Relaxed structures: I-4 Zr3Te(110) on F-43m BP(110)

2 cells of Zr3Te(110) on 6 of BP(110), with [001] along [1-1-2]; the film is strained by −1.8% and −2.4% in the plane and +2.0% along its normal. The learned potential PET-MAD placed the film on the substrate, for up to three pairs of terminations. DFT then relaxed up to 6 Å on each side of the interface, with the rest of the substrate held and the rest of the film rigid, and the same atoms of each slab alone.

The interface (84 B, 84 P, 16 Te and 48 Zr atoms), relaxed in r2SCAN+rVV10:
232
Lattice="3.201 4.527 0 -12.8041 9.0539 0 0 0 51.2" pbc="T T F"
P 0 1.087 6.756
P -6.402 5.614 6.756
P -3.201 5.614 6.756
P 0 5.614 6.756
P -9.603 10.141 6.756
P -6.402 10.141 6.756
B -1.599 2.029 7.227
B -8.002 6.556 7.227
B -4.801 6.556 7.227
B -1.6 6.556 7.227
B -11.203 11.083 7.227
B -8.002 11.083 7.227
B 0 0.004 8.475
P -4.801 3.427 8.498
P -1.6 3.427 8.498
P 1.601 3.427 8.498
B -6.402 4.531 8.475
B -3.201 4.531 8.475
B 0 4.531 8.475
P -11.204 7.954 8.498
P -8.002 7.954 8.498
P -4.801 7.954 8.498
B -9.603 9.058 8.475
B -6.402 9.058 8.475
P 0.001 1.128 10.095
B -1.6 2.262 10.108
P -6.401 5.655 10.095
P -3.2 5.655 10.095
P 0.001 5.655 10.095
B -8.002 6.789 10.108
B -4.801 6.789 10.108
B -1.6 6.789 10.108
P -9.602 10.182 10.095
P -6.401 10.182 10.095
B -11.203 11.316 10.108
B -8.002 11.316 10.108
B 0 0 11.701
P -4.802 3.395 11.701
P -1.601 3.395 11.701
P 1.6 3.395 11.701
B -6.402 4.527 11.701
B -3.201 4.527 11.701
B 0 4.527 11.701
P -11.204 7.922 11.701
P -8.003 7.922 11.701
P -4.802 7.922 11.701
B -9.603 9.054 11.701
B -6.402 9.054 11.701
P 0 1.132 13.302
B -1.601 2.263 13.302
B 1.601 2.263 13.302
P -6.402 5.659 13.302
P -3.201 5.659 13.302
P 0 5.659 13.302
B -8.003 6.79 13.302
B -4.802 6.79 13.302
B -1.601 6.79 13.302
P -9.603 10.186 13.302
P -6.402 10.186 13.302
B -8.003 11.317 13.302
B 0 0 14.903
P -4.802 3.395 14.903
P -1.601 3.395 14.903
P 1.6 3.395 14.903
B -6.402 4.527 14.903
B -3.201 4.527 14.903
B 0 4.527 14.903
P -11.204 7.922 14.903
P -8.003 7.922 14.903
P -4.802 7.922 14.903
B -9.603 9.054 14.903
B -6.402 9.054 14.903
P 0 1.132 16.503
B -1.601 2.263 16.503
B 1.601 2.263 16.503
P -6.402 5.659 16.503
P -3.201 5.659 16.503
P 0 5.659 16.503
B -8.003 6.79 16.503
B -4.802 6.79 16.503
B -1.601 6.79 16.503
P -9.603 10.186 16.503
P -6.402 10.186 16.503
B -8.003 11.317 16.503
B 0 0 18.104
P -4.802 3.395 18.104
P -1.601 3.395 18.104
P 1.6 3.395 18.104
B -6.402 4.527 18.104
B -3.201 4.527 18.104
B 0 4.527 18.104
P -11.204 7.922 18.104
P -8.003 7.922 18.104
P -4.802 7.922 18.104
B -9.603 9.054 18.104
B -6.402 9.054 18.104
P 0 1.132 19.704
B -1.601 2.263 19.704
B 1.601 2.263 19.704
P -6.402 5.659 19.704
P -3.201 5.659 19.704
P 0 5.659 19.704
B -8.003 6.79 19.704
B -4.802 6.79 19.704
B -1.601 6.79 19.704
P -9.603 10.186 19.704
P -6.402 10.186 19.704
B -8.003 11.317 19.704
B 0 0 21.305
P -4.802 3.395 21.305
P -1.601 3.395 21.305
P 1.6 3.395 21.305
B -6.402 4.527 21.305
B -3.201 4.527 21.305
B 0 4.527 21.305
P -11.204 7.922 21.305
P -8.003 7.922 21.305
P -4.802 7.922 21.305
B -9.603 9.054 21.305
B -6.402 9.054 21.305
P 0.001 1.141 22.917
B -1.603 2.269 22.922
P -6.404 5.648 22.9
P -3.202 5.657 22.915
P 0.001 5.656 22.912
B -7.994 6.793 22.912
B -4.809 6.785 22.905
B -1.599 6.787 22.898
P -9.606 10.182 22.9
P -6.399 10.196 22.92
B -11.199 11.318 22.873
B -8.009 11.316 22.908
B -0.002 0.003 24.528
P -1.603 3.402 24.543
P 1.606 3.402 24.453
B -3.206 4.529 24.523
B 0.012 4.518 24.51
P -7.983 7.936 24.518
P -4.824 7.916 24.509
P -1.584 7.896 24.504
B -9.607 9.019 24.487
B -3.207 9.014 24.481
B -6.397 9.094 24.543
P -8.021 12.448 24.515
B -11.195 11.258 25.885
P -6.427 5.633 26.064
P 0.047 5.602 26.15
P -3.196 5.663 26.141
B -1.545 6.72 26.072
B -7.987 6.837 26.131
B -4.842 6.762 26.098
P -9.581 10.124 26.092
B -8.03 11.332 26.117
P -0.025 1.159 26.161
B -1.614 2.289 26.167
P -6.393 10.263 26.173
B -3.185 8.804 27.481
P -1.582 7.844 27.64
B 0.019 4.484 27.717
P -4.845 7.993 27.684
B -3.24 4.648 27.778
P -7.918 7.992 27.821
B -9.64 9.037 27.836
B -6.387 9.257 27.815
P -8.113 12.37 27.81
B 0.064 0.303 27.938
P -1.548 3.381 27.879
Zr -11.02 11.156 28.095
P 1.588 4.407 28.885
Zr -6.035 5.967 28.867
Zr -8.312 10.287 29.731
Zr -3.128 7.113 29.767
Zr -3.457 3.709 29.898
Zr -0.684 5.098 30.036
Zr -11.204 9.135 30.103
Zr -0.911 1.929 30.201
Zr -8.739 7.121 30.202
Zr -5.786 8.647 30.229
Zr 1.852 3.001 31.254
Zr -6.106 5.176 31.585
Te -3.114 5.372 32.111
Te -8.131 11.867 32.185
Te 0.978 5.393 32.609
Te -7.056 7.638 32.656
Zr -1.165 7.347 32.813
Zr -9.342 9.362 32.766
Zr -1.112 3.531 33.096
Zr -5.928 10.273 33.173
Zr 0.52 0.843 33.31
Zr -4.273 7.665 33.361
Zr 1.753 3.414 34.881
Zr -6.25 5.678 34.881
Zr -3.184 4.974 35.039
Zr -7.986 11.764 35.039
Zr 0.38 6.131 35.382
Zr -7.623 8.395 35.382
Te -2.122 7.596 35.552
Te -10.125 9.86 35.552
Te -0.87 3.632 36.109
Te -5.672 10.422 36.109
Zr 0.067 0.857 36.703
Zr -4.735 7.647 36.703
Zr -1.909 5.856 37.926
Zr -9.912 8.119 37.926
Zr -4.749 4.751 38.001
Zr -9.551 11.542 38.001
Zr 0.861 4.181 38.363
Zr -7.142 6.444 38.363
Zr -2.247 2.692 38.466
Zr -7.048 9.482 38.466
Zr 0.387 0.646 39.675
Zr -4.415 7.436 39.675
Te -1.477 7.488 40.25
Te -9.48 9.751 40.25
Te -0.542 3.114 40.804
Te -5.344 9.905 40.804
Zr -2.757 4.992 41.069
Zr -7.559 11.783 41.069
Zr 0.545 5.776 41.408
Zr -7.458 8.039 41.408
Zr -5.799 5.329 41.512
Zr -10.601 12.12 41.512
Zr 0.055 1.011 42.828
Zr -4.746 7.801 42.828
Zr -1.514 7.24 43.13
Zr -9.517 9.504 43.13
Zr -1.055 4.012 43.481
Zr -5.857 10.802 43.481
Te -3.704 5.354 43.935
Te -8.506 12.144 43.935
Te 0.855 6.052 44.476
Te -7.147 8.316 44.476

The strained slab of I-4 Zr3Te(110) alone (16 Te and 48 Zr atoms), relaxed in r2SCAN+rVV10:
64
Lattice="3.201 4.527 0 -12.8041 9.0539 0 0 0 28.8" pbc="T T F"
Zr 1.768 3.426 6.535
Zr -6.233 5.69 6.535
Zr -3.764 3.712 7.448
Zr -8.565 10.503 7.448
Zr -3.38 7.138 7.7
Zr -11.382 9.4 7.698
Zr -0.919 1.952 8.001
Zr -5.721 8.743 8.001
Zr -0.706 5.001 8.07
Zr -8.708 7.265 8.07
Zr 1.853 2.958 9.308
Zr -6.15 5.222 9.308
Te -3.212 5.269 9.849
Te -8.013 12.061 9.849
Te 0.962 5.424 10.449
Te -7.04 7.688 10.449
Zr -1.262 7.282 10.539
Zr -9.264 9.546 10.539
Zr -1.167 3.561 10.904
Zr -5.968 10.351 10.904
Zr 0.507 0.874 11.134
Zr -4.294 7.665 11.132
Zr 1.7 3.432 12.659
Zr -6.302 5.696 12.659
Zr -3.237 4.992 12.817
Zr -8.038 11.782 12.817
Zr 0.327 6.149 13.16
Zr -7.675 8.413 13.16
Te -2.174 7.614 13.33
Te -10.177 9.878 13.33
Te -0.922 3.65 13.887
Te -5.724 10.44 13.887
Zr 0.014 0.875 14.482
Zr -4.787 7.665 14.482
Zr -1.962 5.874 15.704
Zr -9.964 8.137 15.704
Zr -4.801 4.769 15.779
Zr -9.603 11.56 15.779
Zr 0.808 4.199 16.141
Zr -7.194 6.462 16.141
Zr -2.299 2.71 16.244
Zr -7.101 9.5 16.244
Zr 0.335 0.664 17.453
Zr -4.467 7.455 17.453
Te -1.529 7.506 18.028
Te -9.532 9.769 18.028
Te -0.594 3.132 18.582
Te -5.396 9.922 18.582
Zr -2.81 5.01 18.847
Zr -7.611 11.801 18.847
Zr 0.492 5.794 19.186
Zr -7.51 8.057 19.186
Zr 2.151 3.084 19.29
Zr -5.851 5.347 19.29
Zr 0.003 1.029 20.606
Zr -4.798 7.819 20.606
Zr -1.567 7.258 20.908
Zr -9.569 9.522 20.908
Zr -1.107 4.03 21.259
Zr -5.909 10.82 21.259
Te -3.757 5.372 21.713
Te -8.558 12.162 21.713
Te 0.803 6.07 22.254
Te -7.2 8.334 22.254

The interface (84 B, 84 P, 16 Te and 48 Zr atoms), relaxed in r2SCAN+rVV10:
232
Lattice="3.201 4.527 0 -12.8041 9.0539 0 0 0 51.2" pbc="T T F"
P 0 1.087 6.849
P -6.402 5.614 6.849
P -3.201 5.614 6.849
P 0 5.614 6.849
P -9.603 10.141 6.849
P -6.402 10.141 6.849
B -1.599 2.029 7.319
B -8.002 6.556 7.319
B -4.801 6.556 7.319
B -1.6 6.556 7.319
B -11.203 11.083 7.319
B -8.002 11.083 7.319
B 0 0.004 8.567
P -4.801 3.427 8.59
P -1.6 3.427 8.59
P 1.601 3.427 8.59
B -6.402 4.531 8.567
B -3.201 4.531 8.567
B 0 4.531 8.567
P -11.204 7.954 8.59
P -8.002 7.954 8.59
P -4.801 7.954 8.59
B -9.603 9.058 8.567
B -6.402 9.058 8.567
P 0.001 1.128 10.187
B -1.6 2.262 10.2
P -6.401 5.655 10.187
P -3.2 5.655 10.187
P 0.001 5.655 10.187
B -8.002 6.789 10.2
B -4.801 6.789 10.2
B -1.6 6.789 10.2
P -9.602 10.182 10.187
P -6.401 10.182 10.187
B -11.203 11.316 10.2
B -8.002 11.316 10.2
B 0 0 11.794
P -4.802 3.395 11.794
P -1.601 3.395 11.794
P 1.6 3.395 11.794
B -6.402 4.527 11.794
B -3.201 4.527 11.794
B 0 4.527 11.794
P -11.204 7.922 11.794
P -8.003 7.922 11.794
P -4.802 7.922 11.794
B -9.603 9.054 11.794
B -6.402 9.054 11.794
P 0 1.132 13.394
B -1.601 2.263 13.394
B 1.601 2.263 13.394
P -6.402 5.659 13.394
P -3.201 5.659 13.394
P 0 5.659 13.394
B -8.003 6.79 13.394
B -4.802 6.79 13.394
B -1.601 6.79 13.394
P -9.603 10.186 13.394
P -6.402 10.186 13.394
B -8.003 11.317 13.394
B 0 0 14.995
P -4.802 3.395 14.995
P -1.601 3.395 14.995
P 1.6 3.395 14.995
B -6.402 4.527 14.995
B -3.201 4.527 14.995
B 0 4.527 14.995
P -11.204 7.922 14.995
P -8.003 7.922 14.995
P -4.802 7.922 14.995
B -9.603 9.054 14.995
B -6.402 9.054 14.995
P 0 1.132 16.595
B -1.601 2.263 16.595
B 1.601 2.263 16.595
P -6.402 5.659 16.595
P -3.201 5.659 16.595
P 0 5.659 16.595
B -8.003 6.79 16.595
B -4.802 6.79 16.595
B -1.601 6.79 16.595
P -9.603 10.186 16.595
P -6.402 10.186 16.595
B -8.003 11.317 16.595
B 0 0 18.196
P -4.802 3.395 18.196
P -1.601 3.395 18.196
P 1.6 3.395 18.196
B -6.402 4.527 18.196
B -3.201 4.527 18.196
B 0 4.527 18.196
P -11.204 7.922 18.196
P -8.003 7.922 18.196
P -4.802 7.922 18.196
B -9.603 9.054 18.196
B -6.402 9.054 18.196
P 0 1.132 19.796
B -1.601 2.263 19.796
B 1.601 2.263 19.796
P -6.402 5.659 19.796
P -3.201 5.659 19.796
P 0 5.659 19.796
B -8.003 6.79 19.796
B -4.802 6.79 19.796
B -1.601 6.79 19.796
P -9.603 10.186 19.796
P -6.402 10.186 19.796
B -8.003 11.317 19.796
B 0 0 21.397
P -4.802 3.395 21.397
P -1.601 3.395 21.397
P 1.6 3.395 21.397
B -6.402 4.527 21.397
B -3.201 4.527 21.397
B 0 4.527 21.397
P -11.204 7.922 21.397
P -8.003 7.922 21.397
P -4.802 7.922 21.397
B -9.603 9.054 21.397
B -6.402 9.054 21.397
P 0.004 1.132 23.015
B -1.593 2.271 23.006
B 1.601 2.272 23.011
P -6.404 5.664 22.988
P -3.199 5.658 23
P 0.008 5.663 23.008
B -8.008 6.789 22.988
B -4.799 6.787 22.989
B -1.598 6.787 22.991
P -9.609 10.184 23.008
P -6.406 10.184 22.998
B -8.008 11.314 22.992
P -4.811 3.402 24.581
P -1.586 3.408 24.613
P 1.606 3.402 24.634
B -6.403 4.532 24.575
B -3.203 4.524 24.605
B 0.008 4.551 24.629
P -8.009 7.921 24.588
P -4.8 7.923 24.583
B -9.616 9.045 24.608
B -6.401 9.04 24.589
B -12.792 9.055 24.628
P -8.004 12.427 24.605
B -8.009 6.752 26.145
B -1.574 2.286 26.223
P -6.403 5.647 26.191
P -3.223 5.667 26.223
P -0.001 5.724 26.236
B -4.809 6.796 26.17
B -1.636 6.792 26.161
P -6.394 10.134 26.217
B -7.997 11.25 26.172
B -11.189 11.314 26.241
P 0.02 1.142 26.267
P -9.601 10.144 26.254
B -9.53 13.494 27.736
P -1.581 3.472 27.796
P 1.572 3.484 27.829
B -3.261 4.48 27.753
B -6.431 4.576 27.823
B -0.009 4.691 27.841
P -7.932 7.789 27.824
P -1.654 7.904 27.796
B -9.588 8.965 27.815
B -6.373 9.015 27.83
P -7.981 12.347 27.779
P -4.763 7.856 27.881
Zr -4.88 5.531 29.516
Zr -7.936 5.644 29.604
Zr -3.245 2.776 29.716
Zr -8.079 9.62 29.671
Zr -9.658 12.256 29.888
Zr 0.04 3.631 30.002
Te -2.154 5.417 30.582
Te -9.986 7.465 30.733
Te -1.191 1.112 30.89
Te -6.096 7.86 30.915
Zr -3.092 7.964 31.512
Zr -11.03 10.088 31.502
Zr -3.62 4.376 32.844
Zr -0.396 5.876 32.821
Zr -8.359 8.179 32.911
Zr -8.465 11.16 32.935
Zr 2.025 3.809 33.177
Zr -5.94 6.105 33.177
Zr -0.791 2.743 33.295
Zr -5.554 9.572 33.251
Zr -2.846 7.736 34.489
Zr -10.853 9.98 34.521
Te -1.92 4.974 35.106
Te -9.922 7.238 35.106
Te -0.647 0.998 35.652
Te -5.449 7.788 35.652
Zr -3.152 2.45 35.83
Zr -7.954 9.241 35.83
Zr 0.397 3.641 36.169
Zr -7.606 5.905 36.169
Zr -4.539 5.192 36.329
Zr -9.341 11.983 36.329
Zr -3.383 7.812 37.906
Zr -11.386 10.075 37.906
Zr -1.698 5.156 38.064
Zr -9.7 7.42 38.064
Zr -1.601 1.41 38.406
Zr -6.403 8.201 38.406
Te -3.816 3.281 38.576
Te -8.617 10.071 38.576
Te 0.339 3.422 39.133
Te -7.663 5.685 39.133
Zr -4.735 5.727 39.728
Zr -9.537 12.517 39.728
Zr -2.093 3.679 40.892
Zr -6.895 10.469 40.892
Zr -1.983 6.721 41.022
Zr -9.985 8.984 41.022
Zr 0.481 1.686 41.501
Zr 0.827 5.027 41.48
Zr -7.175 7.291 41.48
Zr -4.321 8.476 41.501
Zr -4.484 5.543 42.672
Zr -9.285 12.333 42.672
Te -3.448 2.834 43.349
Te -8.25 9.625 43.349
Zr -1.365 4.751 43.595
Zr -9.367 7.014 43.595
Zr -1.144 1.34 44.109
Zr -5.946 8.13 44.109
Zr -2.93 7.268 44.349
Zr -10.933 9.532 44.349
Te 1.012 3.242 44.364
Te -6.99 5.505 44.364

The strained slab of I-4 Zr3Te(110) alone (16 Te and 48 Zr atoms), relaxed in r2SCAN+rVV10:
64
Lattice="3.201 4.527 0 -12.8041 9.0539 0 0 0 28" pbc="T T F"
Te -2.172 5.553 6.763
Te -10.175 7.817 6.763
Zr -5.059 5.431 6.866
Zr -9.861 12.221 6.866
Zr -3.315 2.927 7.059
Zr -8.117 9.717 7.059
Zr 0.028 3.803 7.479
Zr -7.974 6.066 7.479
Te -1.091 1.222 7.7
Te -5.893 8.012 7.7
Zr -3.024 7.879 8.454
Zr -11.026 10.143 8.454
Zr -0.478 5.927 9.647
Zr -8.48 8.191 9.647
Zr -3.563 4.472 9.671
Zr -8.364 11.263 9.671
Zr 2.039 3.903 10.065
Zr -5.964 6.166 10.065
Zr -0.803 2.759 10.206
Zr -5.604 9.55 10.206
Zr -2.779 7.77 11.437
Zr -10.782 10.033 11.437
Te -1.879 4.994 11.993
Te -9.881 7.257 11.993
Te -0.607 1.017 12.54
Te -5.408 7.808 12.54
Zr -3.111 2.47 12.717
Zr -7.913 9.26 12.717
Zr 0.438 3.661 13.056
Zr -7.565 5.924 13.056
Zr -4.498 5.212 13.216
Zr -9.3 12.003 13.216
Zr -3.342 7.832 14.793
Zr -11.345 10.095 14.793
Zr -1.657 5.176 14.951
Zr -9.66 7.44 14.951
Zr -1.56 1.43 15.293
Zr -6.362 8.22 15.293
Te -3.775 3.3 15.463
Te -8.576 10.091 15.463
Te 0.38 3.441 16.02
Te -7.622 5.705 16.02
Zr -4.694 5.747 16.615
Zr -9.496 12.537 16.615
Zr -2.052 3.699 17.779
Zr -6.854 10.489 17.779
Zr -1.942 6.74 17.91
Zr -9.945 9.004 17.91
Zr 0.522 1.706 18.389
Zr 0.868 5.047 18.367
Zr -7.134 7.311 18.367
Zr -4.28 8.496 18.389
Zr -4.443 5.562 19.56
Zr -9.244 12.353 19.56
Te -3.407 2.854 20.236
Te -8.209 9.645 20.236
Zr -1.324 4.77 20.482
Zr -9.326 7.034 20.482
Zr -1.104 1.36 20.997
Zr -5.905 8.15 20.997
Zr -2.889 7.288 21.236
Zr -10.892 9.552 21.236
Te 1.053 3.261 21.251
Te -6.949 5.525 21.251
